Relaxed structures from a DFT study of gaseous NiO(OH); name: hydroxooxonickel

They can include metastable forms and fragments. An ion may have rearranged or come apart. Learned potentials proposed many of the starting structures.

The neutral form of NiO(OH) (1 H, 1 Ni and 2 O atoms, quartet), relaxed in ωB97X-D3(BJ):
4
pbc="F F F"
Ni -0.071 0.61 0.017
O -0.263 2.245 -0.219
O 0.12 -1.078 0.425
H 0.214 -1.778 -0.223

The cation of NiO(OH) (1 H, 1 Ni and 2 O atoms, charge +1, quintet), relaxed in ωB97X-D3(BJ):
4
pbc="F F F"
Ni -0.111 0.591 -0.299
O -0.304 2.303 -0.163
O 0.17 -0.988 0.389
H 0.245 -1.906 0.073

The anion of NiO(OH) (1 H, 1 Ni and 2 O atoms, charge -1, triplet), relaxed in ωB97X-D3(BJ):
4
pbc="F F F"
Ni 0.558 0.309 -0.009
O 1.662 1.491 -0.303
O -0.67 -1.005 0.316
H -1.55 -0.796 -0.004
